Relaxed structures from a DFT study of Pt on Al's site at the antiphase boundary on (112) in NiAl (Pm-3m)

They can include metastable forms and reference structures, such as a clean host or a free molecule. Learned potentials proposed many of the starting structures, and made any amorphous part.

A guest at one site (Al83Ni84Pt), relaxed in r2SCAN:
168
Lattice="8.1003 0 0 0 9.9208 0 -2.0251 -2.4997 24.6949" pbc="T T T"
Al 2.026 0.839 0.508
Al 6.075 0.838 0.51
Ni 2.025 3.319 0.508
Ni 6.075 3.318 0.509
Al 2.025 5.8 0.509
Al 6.075 5.799 0.511
Ni 2.025 8.28 0.513
Ni 6.075 8.279 0.515
Ni 0.001 1.667 1.675
Ni 4.05 1.662 1.677
Al 0 4.147 1.675
Al 4.05 4.143 1.68
Ni 0 6.624 1.676
Ni 4.05 6.621 1.683
Al 0 9.106 1.679
Al 4.05 9.102 1.684
Al 2.026 2.492 2.845
Al 6.075 2.491 2.845
Ni 6.076 4.97 2.85
Ni 2.024 0.011 2.851
Ni 6.077 0.01 2.85
Ni 2.025 4.971 2.85
Al 2.024 7.451 2.851
Al 6.076 7.45 2.853
Al 0 0.842 4.018
Al 4.05 0.833 4.018
Ni 0.001 3.322 4.005
Ni 4.05 3.314 4.015
Al 0 5.806 4.018
Al 4.051 5.794 4.03
Ni 0 8.289 4.02
Ni 4.05 8.264 4.025
Ni 2.028 1.67 5.179
Ni 6.073 1.669 5.18
Al 2.027 4.152 5.189
Al 6.074 4.152 5.189
Ni 2.027 6.636 5.198
Ni 6.075 6.636 5.2
Al 2.026 9.111 5.186
Al 6.075 9.111 5.186
Al 0 2.51 6.334
Ni 0 0.024 6.371
Ni 4.05 0.004 6.359
Al 4.05 2.484 6.363
Ni 0 5.003 6.354
Ni 4.05 4.964 6.383
Al 4.05 7.443 6.384
Al 0 7.469 6.358
Al 2.038 0.845 7.511
Al 6.063 0.844 7.511
Ni 2.026 3.318 7.519
Ni 6.074 3.317 7.52
Al 2.027 5.804 7.535
Al 6.073 5.803 7.535
Ni 2.004 8.299 7.52
Ni 6.096 8.297 7.52
Ni 0 1.685 8.596
Al 4.05 -0.873 8.7
Ni 4.051 1.636 8.742
Al 0 4.149 8.683
Al 4.05 4.084 8.714
Ni 0 6.66 8.687
Al 0 -0.779 8.798
Ni 4.049 6.562 8.759
Ni 2.074 0.026 9.78
Ni 6.027 0.024 9.779
Ni 2.018 4.975 9.831
Ni 6.082 4.973 9.83
Al 2.021 7.506 9.847
Al 6.078 7.504 9.847
Al 1.963 2.521 9.856
Al 6.139 2.519 9.856
Al -0.001 5.746 10.947
Al 4.051 0.602 10.996
Al 4.05 5.555 11.003
Pt 0 0.834 11.149
Ni 4.051 3.056 11.07
Ni 0 3.433 11.09
Ni 4.05 8.013 11.092
Ni -0.002 8.1 11.138
Ni 2.104 -0.739 12.277
Ni 5.995 -0.739 12.276
Ni 2.097 4.261 12.298
Ni 6.004 4.261 12.298
Al 2.011 1.76 12.379
Al 6.089 1.76 12.38
Al 2.048 6.733 12.397
Al 6.053 6.734 12.397
Al -0.001 -0.097 13.446
Ni 4.05 2.454 13.536
Al 0 4.872 13.484
Al 4.05 -0.045 13.567
Ni 0 2.452 13.558
Al 4.05 4.916 13.579
Ni 0 7.367 13.559
Ni 4.05 7.441 13.568
Ni 2.017 0.828 14.655
Ni 6.084 0.827 14.655
Al 2.029 3.316 14.669
Al 6.071 3.316 14.669
Ni 2.012 5.786 14.657
Ni 6.089 5.786 14.657
Al 2.02 8.282 14.673
Al 6.08 8.282 14.673
Ni 0 -0.833 15.827
Al 0 1.637 15.84
Al 4.05 1.64 15.847
Ni 0 4.112 15.844
Ni 4.05 -0.848 15.879
Ni 4.05 4.111 15.88
Al 0 6.597 15.852
Al 4.05 6.599 15.854
Al 2.021 -0.009 17.013
Al 6.079 -0.01 17.013
Ni 2.022 2.466 17.016
Ni 6.078 2.467 17.016
Al 2.021 4.951 17.014
Al 6.08 4.951 17.014
Ni 2.022 7.426 17.016
Ni 6.078 7.426 17.015
Al 0 -1.657 18.18
Al 4.05 -1.669 18.195
Ni 0 0.823 18.182
Ni 4.05 0.81 18.183
Al 0 3.301 18.186
Al 4.05 3.292 18.196
Ni 0 5.786 18.191
Ni 4.05 5.77 18.188
Ni 2.023 -0.83 19.359
Ni 6.078 -0.829 19.359
Al 2.025 1.647 19.356
Al 6.075 1.647 19.356
Ni 2.022 4.131 19.362
Ni 6.077 4.132 19.361
Al 2.025 6.609 19.357
Al 6.075 6.609 19.357
Al -0.001 -0.001 20.525
Al 4.05 -0.007 20.526
Ni 0 2.479 20.524
Ni 4.049 2.471 20.527
Al 0 4.959 20.529
Al 4.05 4.953 20.529
Ni 0 7.441 20.525
Ni 4.05 7.431 20.528
Al 2.026 -1.659 21.697
Al 6.075 -1.659 21.696
Ni 2.025 0.821 21.696
Ni 6.074 0.823 21.698
Al 2.025 3.301 21.697
Al 6.075 3.302 21.696
Ni 2.026 5.782 21.698
Ni 6.074 5.781 21.698
Ni 0.001 -0.834 22.861
Ni 4.05 -0.835 22.866
Al 0.001 1.648 22.865
Al 4.049 1.645 22.866
Ni 0.001 4.129 22.864
Ni 4.05 4.125 22.867
Al 0 6.608 22.867
Al 4.05 6.606 22.869
Al 2.025 -0.008 24.034
Al 6.076 -0.007 24.033
Ni 2.025 2.473 24.036
Ni 6.075 2.473 24.033
Al 2.025 4.953 24.038
Al 6.075 4.954 24.036
Ni 2.026 7.432 24.037
Ni 6.075 7.435 24.036

A guest at one site (Al83Ni84Pt), relaxed in r2SCAN:
168
Lattice="8.1003 0 0 0 9.9208 0 -2.0251 -2.4997 24.6949" pbc="T T T"
Al 2.026 0.825 0.505
Al 6.075 0.824 0.507
Ni 2.026 3.307 0.506
Ni 6.075 3.305 0.507
Al 2.025 5.786 0.507
Al 6.075 5.785 0.511
Ni 2.025 8.264 0.509
Ni 6.075 8.263 0.511
Ni 0.001 1.643 1.67
Ni 4.05 1.644 1.672
Al -0.001 4.126 1.675
Al 4.051 4.127 1.675
Ni 0.002 6.603 1.678
Ni 4.049 6.603 1.678
Al 0.001 9.083 1.677
Al 4.049 9.084 1.676
Ni 2.026 -0.007 2.845
Ni 6.075 -0.023 2.844
Al 2.025 2.468 2.84
Al 6.076 2.464 2.838
Ni 2.025 4.948 2.843
Al 2.025 7.427 2.847
Ni 6.075 4.947 2.853
Al 6.076 7.421 2.85
Al 0 0.808 4.005
Al 4.051 0.808 4.006
Ni 0 3.284 4.002
Ni 4.051 3.285 4.003
Al 0.002 5.765 4.024
Al 4.049 5.766 4.024
Ni 0 8.25 4.018
Ni 4.051 8.25 4.016
Ni 2.025 1.633 5.179
Ni 6.076 1.623 5.167
Al 2.025 4.121 5.17
Al 6.076 4.106 5.182
Ni 2.025 6.607 5.191
Ni 6.076 6.58 5.193
Al 2.025 9.08 5.172
Al 6.075 9.064 5.181
Ni 0.008 -0.024 6.342
Ni 4.043 -0.024 6.342
Al -0.01 2.452 6.335
Al 4.061 2.452 6.335
Ni -0.001 4.919 6.381
Ni 4.052 4.919 6.38
Al 0.002 7.402 6.356
Al 4.049 7.402 6.356
Ni 2.025 3.296 7.432
Al 6.075 0.771 7.5
Ni 6.076 3.282 7.518
Al 6.075 5.733 7.531
Al 2.026 5.77 7.518
Ni 6.075 8.2 7.498
Ni 2.025 8.274 7.483
Al 2.025 0.837 7.553
Ni -0.055 1.566 8.627
Ni 4.105 1.567 8.629
Ni -0.018 6.537 8.713
Ni 4.069 6.536 8.713
Al -0.019 9.015 8.682
Al 4.07 9.015 8.682
Al 0.064 4.018 8.765
Al 3.987 4.019 8.765
Ni 2.026 -0.136 9.769
Ni 6.076 -0.018 9.832
Al 6.076 2.47 9.815
Ni 6.075 4.905 9.815
Ni 2.024 5.068 9.83
Al 2.026 7.454 9.805
Al 6.075 7.452 9.833
Pt 2.024 2.466 9.988
Al 0.046 0.733 10.934
Al 4.005 0.731 10.934
Al -0.022 5.668 10.997
Al 4.072 5.666 10.996
Ni -0.008 8.147 11.088
Ni 4.057 8.146 11.09
Ni -0.144 3.216 11.202
Ni 4.195 3.213 11.203
Ni 2.025 -0.592 12.265
Ni 6.074 -0.619 12.288
Ni 2.026 4.383 12.259
Ni 6.075 4.406 12.319
Al 2.026 1.909 12.381
Al 6.075 1.859 12.394
Al 2.026 6.835 12.379
Al 6.075 6.842 12.414
Al -0.003 -0.024 13.515
Al 4.052 -0.023 13.515
Al 0.005 4.926 13.549
Al 4.046 4.926 13.549
Ni 0.006 2.468 13.608
Ni 4.044 2.468 13.609
Ni 0.007 7.448 13.57
Ni 4.044 7.449 13.572
Ni 2.025 0.884 14.63
Ni 2.025 5.848 14.64
Ni 6.075 0.873 14.654
Al 2.025 3.375 14.687
Al 6.075 3.371 14.69
Ni 6.075 5.842 14.665
Al 2.025 8.338 14.674
Al 6.075 8.334 14.683
Ni 0.004 -0.8 15.862
Ni 4.046 -0.799 15.863
Al 0.002 1.672 15.869
Al 4.047 1.671 15.869
Ni 0.002 4.154 15.883
Ni 4.047 4.154 15.882
Al 0.003 6.638 15.855
Al 4.047 6.638 15.856
Al 2.024 0.029 17.015
Al 6.075 0.019 17.019
Ni 2.024 2.504 17.028
Ni 6.075 2.494 17.028
Al 2.025 4.99 17.018
Al 6.075 4.982 17.022
Ni 6.075 7.45 17.015
Ni 2.025 7.467 17.019
Al -0.002 -1.639 18.191
Al 4.051 -1.639 18.191
Ni 0 0.839 18.193
Ni 4.05 0.838 18.192
Al 0 3.32 18.202
Al 4.05 3.32 18.202
Ni 0.001 5.8 18.19
Ni 4.048 5.8 18.191
Ni 2.025 -0.81 19.362
Ni 6.075 -0.812 19.364
Al 2.025 1.667 19.362
Al 6.075 1.664 19.364
Ni 6.074 4.149 19.368
Ni 2.025 4.154 19.368
Al 2.025 6.63 19.359
Al 6.075 6.627 19.359
Al -0.001 0.007 20.531
Al 4.05 0.007 20.53
Ni -0.001 2.488 20.532
Ni 4.05 2.487 20.531
Al -0.001 4.968 20.531
Al 4.05 4.968 20.532
Ni -0.001 7.447 20.526
Ni 4.051 7.447 20.527
Al 2.025 -1.653 21.697
Al 6.076 -1.653 21.698
Ni 2.025 0.827 21.7
Ni 6.075 0.829 21.704
Al 2.025 3.308 21.699
Al 6.074 3.308 21.7
Ni 2.025 5.789 21.699
Ni 6.075 5.789 21.701
Ni 0.001 -0.833 22.866
Ni 4.05 -0.835 22.863
Al 0.001 1.646 22.867
Al 4.049 1.646 22.867
Ni 0 4.125 22.864
Ni 4.05 4.126 22.867
Al 0 6.607 22.867
Al 4.05 6.607 22.867
Al 2.026 -0.015 24.034
Al 6.075 -0.015 24.034
Ni 2.025 2.464 24.033
Ni 6.075 2.465 24.033
Al 2.025 4.945 24.036
Al 6.075 4.945 24.036
Ni 2.025 7.425 24.033
Ni 6.076 7.426 24.035

A guest at one site (Al83Ni84Pt), relaxed in r2SCAN:
168
Lattice="8.1003 0 0 0 9.9208 0 -2.0251 -2.4997 24.6949" pbc="T T T"
Al 2.025 0.848 0.507
Al 6.075 0.85 0.504
Ni 2.024 3.326 0.515
Ni 6.075 3.329 0.515
Al 2.024 5.806 0.512
Al 6.076 5.809 0.51
Ni 2.022 8.287 0.513
Ni 6.078 8.29 0.512
Ni 0 1.676 1.681
Ni 4.05 1.686 1.674
Al 0 4.159 1.686
Al 4.05 4.162 1.682
Ni 0.001 6.638 1.684
Ni 4.05 6.639 1.68
Al 0 9.116 1.688
Al 4.051 9.123 1.67
Ni 2.026 0.034 2.84
Ni 6.074 0.035 2.84
Al 2.023 2.512 2.856
Al 6.077 2.512 2.856
Ni 2.026 4.996 2.859
Ni 6.076 4.997 2.86
Al 2.019 7.472 2.851
Al 6.081 7.472 2.85
Al 0 0.866 4.024
Al 4.05 0.868 4.013
Ni 0 3.346 4.026
Ni 4.05 3.344 4.018
Al 0 5.826 4.036
Al 4.05 5.828 4.024
Ni 0 8.294 4.05
Ni 4.05 8.302 3.989
Ni 2.033 1.697 5.204
Ni 6.068 1.698 5.203
Al 2.022 4.184 5.195
Al 6.079 4.184 5.195
Ni 2.011 6.667 5.201
Ni 6.089 6.667 5.2
Al 2.032 9.149 5.165
Al 6.068 9.15 5.165
Ni 0 0.068 6.328
Al 4.051 7.487 6.331
Ni 4.05 0.08 6.359
Al 0 2.531 6.374
Al 4.05 2.533 6.364
Ni 0 5.028 6.385
Ni 4.05 5.016 6.359
Al 0 7.509 6.465
Ni 2.124 8.331 7.442
Ni 5.977 8.332 7.443
Ni 2.047 3.361 7.518
Ni 6.054 3.363 7.518
Al 2.031 5.855 7.543
Al 6.069 5.855 7.542
Al 1.99 0.87 7.559
Al 6.11 0.872 7.558
Al 4.049 -0.73 8.712
Ni 4.049 1.76 8.723
Al 0 4.114 8.697
Al 4.05 4.223 8.705
Ni 4.05 6.731 8.731
Pt 0.001 -0.876 8.767
Ni 0 1.738 8.768
Ni 0 6.466 8.835
Al 1.981 7.683 9.825
Al 6.12 7.68 9.826
Ni 5.971 0.246 9.884
Ni 2.126 0.251 9.89
Al 2.047 2.694 9.879
Al 6.054 2.691 9.879
Ni 2.076 5.139 9.854
Ni 6.024 5.136 9.852
Al -0.003 0.385 10.931
Al 4.051 0.855 11.041
Al -0.001 5.37 11.027
Al 4.051 5.804 10.994
Ni 4.051 3.359 11.096
Ni 4.05 8.258 11.065
Ni 0.001 2.887 11.154
Ni 0.001 7.806 11.204
Ni 1.963 -0.766 12.265
Ni 6.138 -0.766 12.263
Ni 1.938 4.195 12.281
Ni 6.164 4.194 12.28
Al 1.921 1.704 12.365
Al 6.18 1.703 12.366
Al 1.954 6.678 12.358
Al 6.148 6.678 12.359
Ni 4.05 2.317 13.428
Ni 4.05 7.292 13.447
Al 4.05 -0.167 13.482
Al 4.051 4.795 13.461
Al 0 -0.076 13.562
Ni 0 2.471 13.625
Al 0 4.891 13.608
Ni 0.001 7.413 13.62
Ni 2.042 0.779 14.638
Ni 6.057 0.779 14.639
Ni 2.054 5.74 14.636
Ni 6.047 5.74 14.636
Al 2.051 3.268 14.66
Al 6.05 3.267 14.661
Al 2.044 8.229 14.659
Al 6.056 8.229 14.66
Ni 4.05 -0.88 15.843
Al 4.05 1.603 15.81
Ni 4.05 4.085 15.836
Al 4.051 6.564 15.816
Ni 0 -0.902 15.865
Al 0 1.584 15.86
Ni 0.001 4.053 15.884
Al 0 6.549 15.863
Al 2.028 -0.049 17.003
Al 6.072 -0.049 17.004
Ni 2.037 2.425 17.005
Ni 6.062 2.425 17.006
Al 2.031 4.913 17.004
Al 6.07 4.913 17.005
Ni 2.038 7.387 17.005
Ni 6.062 7.386 17.006
Al -0.001 -1.707 18.188
Al 4.05 -1.687 18.18
Ni 0 0.767 18.179
Ni 4.049 0.798 18.17
Al 0 3.251 18.194
Al 4.05 3.274 18.177
Ni 0 5.727 18.178
Ni 4.05 5.758 18.178
Al 2.025 1.623 19.35
Al 2.024 6.584 19.35
Al 6.076 6.583 19.35
Ni 2.025 -0.852 19.356
Ni 6.074 -0.854 19.359
Al 6.075 1.622 19.35
Ni 2.027 4.108 19.357
Ni 6.073 4.105 19.358
Al 0 -0.028 20.524
Al 4.05 -0.018 20.519
Ni 0 2.45 20.528
Ni 4.05 2.463 20.516
Al 0 4.932 20.525
Al 4.05 4.942 20.521
Ni 0 7.409 20.526
Ni 4.05 7.423 20.517
Al 2.025 -1.671 21.691
Al 6.075 -1.673 21.694
Ni 2.024 0.811 21.692
Ni 6.075 0.808 21.695
Al 2.026 3.29 21.694
Al 6.075 3.288 21.695
Ni 2.024 5.771 21.694
Ni 6.076 5.769 21.695
Ni -0.001 -0.844 22.864
Ni 4.051 -0.838 22.856
Al 0 1.638 22.868
Al 4.05 1.642 22.864
Ni 0 4.118 22.866
Ni 4.051 4.123 22.86
Al 0 6.598 22.866
Al 4.051 6.602 22.863
Al 2.026 -0.005 24.032
Al 6.074 -0.007 24.035
Ni 2.025 2.474 24.034
Ni 6.076 2.469 24.035
Al 2.026 4.954 24.035
Al 6.074 4.952 24.036
Ni 2.024 7.435 24.028
Ni 6.076 7.433 24.036

A guest at one site (Al83Ni84Pt), relaxed in r2SCAN:
168
Lattice="8.1003 0 0 0 9.9208 0 -2.0251 -2.4997 24.6949" pbc="T T T"
Pt 2.025 0.835 0.511
Al 6.075 0.837 0.509
Ni 6.075 3.309 0.504
Ni 2.025 3.434 0.521
Al 2.025 5.796 0.509
Al 6.075 5.797 0.509
Ni 2.025 8.159 0.504
Ni 6.075 8.287 0.521
Al 0.058 9.159 1.645
Al 3.993 9.159 1.645
Ni -0.086 1.713 1.742
Ni 4.137 1.713 1.742
Al -0.013 4.169 1.689
Al 4.064 4.17 1.688
Ni -0.012 6.657 1.681
Ni 4.063 6.656 1.681
Ni 6.075 0.015 2.843
Al 2.026 2.448 2.795
Al 6.076 7.478 2.844
Al 6.076 2.521 2.878
Ni 2.026 4.952 2.864
Ni 6.076 5.014 2.856
Al 2.025 7.439 2.86
Ni 2.026 -0.023 2.972
Al -0.011 0.844 4.043
Al 4.062 0.845 4.043
Ni 0.013 3.319 4.019
Ni 4.039 3.319 4.019
Al 0.002 5.81 4.02
Al 4.049 5.81 4.02
Ni -0.005 8.292 4.003
Ni 4.056 8.292 4.003
Ni 2.026 1.673 5.191
Ni 6.076 1.684 5.214
Al 2.026 4.146 5.187
Al 6.076 4.163 5.183
Ni 2.026 6.617 5.197
Ni 6.076 6.651 5.184
Al 2.026 9.101 5.215
Al 6.076 9.122 5.19
Ni -0.003 0.025 6.378
Ni 4.055 0.025 6.377
Al 0.002 2.498 6.371
Al 4.049 2.498 6.372
Ni 0 4.98 6.356
Ni 4.051 4.98 6.355
Al 0 7.459 6.362
Al 4.051 7.459 6.362
Al 2.026 0.849 7.533
Al 6.075 0.855 7.537
Ni 2.025 3.325 7.512
Ni 6.076 3.344 7.51
Al 2.026 5.806 7.529
Al 6.075 5.816 7.521
Ni 2.025 8.289 7.522
Ni 6.076 8.295 7.514
Al 0 -0.839 8.711
Al 4.051 -0.84 8.711
Ni 0.003 1.654 8.737
Ni 4.048 1.654 8.739
Al 0.002 4.124 8.703
Al 4.05 4.123 8.704
Ni 0.002 6.616 8.733
Ni 4.049 6.615 8.733
Ni 2.024 0.051 9.822
Ni 6.076 0.053 9.82
Al 2.025 2.566 9.845
Al 6.076 2.568 9.84
Ni 2.025 5.015 9.819
Ni 6.076 5.015 9.811
Al 2.026 7.524 9.848
Al 6.075 7.525 9.843
Al -0.001 0.676 10.994
Al 4.05 0.671 10.993
Al -0.002 5.635 10.99
Al 4.052 5.632 10.991
Ni -0.001 3.143 11.107
Ni 4.051 3.138 11.11
Ni -0.001 8.104 11.11
Ni 4.052 8.101 11.114
Ni 2.026 -0.659 12.273
Ni 6.074 -0.653 12.271
Ni 2.027 4.302 12.27
Ni 6.074 4.309 12.267
Al 2.026 1.81 12.387
Al 6.074 1.816 12.385
Al 2.026 6.769 12.388
Al 6.075 6.776 12.387
Al 0 -0.08 13.534
Al 4.05 -0.08 13.535
Al 0 4.88 13.534
Al 4.05 4.88 13.537
Ni 0 2.432 13.558
Ni 4.049 2.433 13.564
Ni 0.001 7.394 13.562
Ni 4.05 7.392 13.565
Ni 2.025 0.829 14.643
Ni 6.075 0.831 14.64
Ni 2.024 5.789 14.646
Ni 6.076 5.791 14.644
Al 2.024 3.321 14.674
Al 6.075 3.322 14.673
Al 2.025 8.281 14.672
Al 6.075 8.283 14.671
Al -0.001 1.634 15.846
Al 4.05 1.63 15.849
Al 0 6.592 15.848
Ni 4.049 -0.853 15.862
Ni 0 -0.849 15.861
Ni 0 4.109 15.863
Ni 4.05 4.105 15.868
Al 4.05 6.589 15.851
Al 2.025 -0.013 17.007
Al 6.074 -0.013 17.006
Ni 2.024 2.458 17.016
Ni 6.075 2.458 17.017
Al 2.024 4.944 17.013
Al 6.076 4.944 17.012
Ni 2.023 7.419 17.012
Ni 6.076 7.419 17.01
Al -0.001 -1.67 18.186
Al 4.05 -1.674 18.182
Ni -0.001 0.813 18.176
Ni 4.049 0.808 18.183
Al -0.001 3.293 18.189
Al 4.05 3.285 18.196
Ni -0.001 5.777 18.185
Ni 4.049 5.76 18.186
Ni 2.028 -0.837 19.346
Ni 6.071 -0.837 19.346
Al 2.023 6.599 19.35
Al 6.076 6.6 19.35
Al 2.025 1.639 19.359
Al 6.075 1.639 19.359
Ni 2.025 4.128 19.367
Ni 6.075 4.128 19.368
Al -0.001 0 20.5
Al 4.05 -0.02 20.523
Ni 0 2.483 20.52
Ni 4.05 2.45 20.532
Al 4.049 4.938 20.529
Al 0 4.955 20.527
Ni -0.001 7.426 20.526
Ni 4.05 7.417 20.501
Al 2.036 -1.67 21.673
Al 6.063 -1.671 21.673
Ni 2.03 0.799 21.708
Ni 6.069 0.8 21.709
Al 2.023 3.285 21.697
Al 6.077 3.284 21.697
Ni 2.013 5.773 21.693
Ni 6.087 5.772 21.693
Ni -0.001 -0.809 22.744
Al 4.05 6.571 22.837
Ni 4.05 -0.843 22.87
Al 4.05 1.614 22.872
Al 0 1.652 22.856
Ni 0 4.14 22.851
Ni 4.05 4.08 22.858
Al 0 6.643 22.92
Ni 2.037 2.435 24.033
Ni 6.063 2.436 24.032
Al 2.039 4.924 24.026
Al 6.062 4.923 24.026
Ni 2.112 7.38 23.969
Ni 5.989 7.381 23.969
Al -1.967 -0.065 24.068
Al 1.967 -0.066 24.068

A guest at one site (Al83Ni84Pt), relaxed in r2SCAN:
168
Lattice="8.1003 0 0 0 9.9208 0 -2.0251 -2.4997 24.6949" pbc="T T T"
Al 2.082 0.894 0.476
Al 6.019 0.893 0.476
Al 2.012 5.825 0.518
Al 6.088 5.824 0.518
Ni 2.013 8.314 0.516
Ni 6.087 8.313 0.517
Ni 1.939 3.369 0.578
Ni 6.161 3.368 0.579
Al 4.051 4.103 1.626
Ni 0.001 1.668 1.672
Al 0.001 4.175 1.709
Ni 4.051 6.606 1.691
Ni 0 6.665 1.684
Al 0 9.132 1.675
Al 4.05 9.094 1.691
Ni 4.052 1.629 1.799
Ni 2.02 0.028 2.84
Ni 6.081 0.028 2.84
Al 2.027 7.462 2.849
Al 6.074 7.462 2.849
Al 2.015 2.497 2.871
Al 6.088 2.497 2.872
Ni 2.038 4.976 2.855
Ni 6.064 4.977 2.856
Al 0 0.848 4.024
Al 4.05 0.829 4.048
Ni 0.001 3.327 4.039
Ni 4.051 3.319 4.014
Al 0.001 5.81 4.019
Al 4.05 5.795 4.021
Ni 0.001 8.293 4.007
Ni 4.051 8.262 4.02
Ni 2.022 1.674 5.206
Ni 6.08 1.674 5.206
Al 2.028 4.155 5.192
Al 6.074 4.154 5.192
Ni 2.026 6.63 5.187
Ni 6.076 6.63 5.186
Al 2.025 9.115 5.183
Al 6.076 9.115 5.183
Ni 0 0.023 6.364
Ni 4.051 0.02 6.37
Al 0 2.499 6.375
Al 4.051 2.496 6.369
Ni 0.001 4.992 6.361
Ni 4.051 4.977 6.361
Al 0 7.461 6.36
Al 4.051 7.454 6.366
Al 2.025 0.85 7.533
Al 6.076 0.85 7.533
Ni 2.027 3.334 7.515
Ni 6.074 3.335 7.516
Al 2.026 5.813 7.527
Al 6.075 5.813 7.527
Ni 2.026 8.295 7.512
Ni 6.075 8.295 7.511
Al 0 -0.837 8.705
Al 4.051 -0.839 8.708
Ni 0.001 1.655 8.738
Ni 4.05 1.652 8.737
Al 0 4.125 8.704
Al 4.051 4.122 8.706
Ni 0 6.617 8.732
Ni 4.051 6.615 8.735
Ni 2.025 0.052 9.819
Ni 6.076 0.054 9.82
Al 2.025 2.565 9.843
Al 6.076 2.566 9.843
Ni 2.025 5.013 9.814
Ni 6.075 5.014 9.817
Al 2.025 7.525 9.841
Al 6.076 7.526 9.843
Al 0.001 0.671 10.993
Al 4.05 0.67 10.993
Al 0.001 5.632 10.99
Al 4.049 5.631 10.991
Ni 0.001 3.141 11.108
Ni 4.05 3.138 11.107
Ni 0.002 8.1 11.108
Ni 4.049 8.099 11.11
Ni 2.025 -0.657 12.27
Ni 6.075 -0.66 12.269
Ni 2.026 4.303 12.267
Ni 6.074 4.302 12.269
Al 2.026 1.811 12.384
Al 6.075 1.81 12.384
Al 2.026 6.771 12.386
Al 6.074 6.77 12.386
Al -0.001 -0.085 13.534
Al 4.05 -0.084 13.534
Al 0 4.876 13.534
Al 4.05 4.877 13.535
Ni 0 2.427 13.557
Ni 4.05 2.429 13.558
Ni 0 7.388 13.56
Ni 4.05 7.389 13.563
Ni 2.025 0.829 14.639
Ni 6.075 0.827 14.639
Ni 2.025 5.787 14.642
Ni 6.075 5.785 14.645
Al 2.024 3.321 14.669
Al 6.075 3.318 14.672
Al 2.025 8.28 14.671
Al 6.075 8.277 14.673
Al -0.001 1.631 15.844
Al 4.051 1.631 15.844
Al 0 6.589 15.85
Ni 0.001 -0.854 15.861
Ni 4.048 -0.853 15.862
Ni 0 4.107 15.866
Ni 4.049 4.107 15.865
Al 4.049 6.589 15.85
Al 2.024 -0.014 17.008
Al 6.075 -0.018 17.002
Ni 2.025 2.461 17.006
Ni 6.075 2.458 17.013
Al 2.024 4.948 17.011
Al 6.075 4.941 17.017
Ni 2.025 7.425 17.016
Ni 6.075 7.41 17.016
Al 0.001 -1.673 18.185
Al 4.047 -1.673 18.185
Ni -0.004 0.807 18.171
Ni 4.053 0.807 18.17
Al 0 3.287 18.193
Al 4.05 3.287 18.194
Ni -0.001 5.772 18.191
Ni 4.05 5.772 18.19
Ni 6.074 -0.846 19.338
Al 2.025 1.652 19.329
Ni 2.024 -0.838 19.363
Al 6.075 1.633 19.352
Ni 2.025 4.14 19.356
Ni 6.075 4.109 19.37
Al 2.025 6.607 19.356
Al 6.075 6.592 19.358
Al -0.012 -0.016 20.505
Al 4.06 -0.016 20.505
Ni -0.006 2.454 20.537
Ni 4.055 2.453 20.537
Al 0.002 4.94 20.527
Al 4.048 4.94 20.527
Ni 0.011 7.425 20.521
Ni 4.037 7.426 20.522
Ni 2.023 0.852 21.578
Al 6.075 -1.694 21.668
Ni 6.075 0.813 21.704
Al 2.025 3.308 21.686
Al 6.075 3.27 21.702
Ni 6.075 5.737 21.693
Ni 2.024 5.796 21.686
Al 2.025 -1.622 21.751
Ni -0.086 -0.887 22.798
Ni 4.136 -0.888 22.799
Al 0.056 1.588 22.901
Al 3.993 1.587 22.901
Ni -0.012 4.089 22.86
Ni 4.063 4.088 22.86
Al -0.013 6.578 22.859
Al 4.063 6.577 22.859
Pt 2.025 -0.009 24.036
Al 6.075 -0.009 24.036
Ni 6.074 2.463 24.028
Ni 2.024 2.588 24.043
Al 2.025 4.951 24.036
Al 6.075 4.951 24.036
Ni 2.026 7.314 24.029
Ni 6.076 7.44 24.044
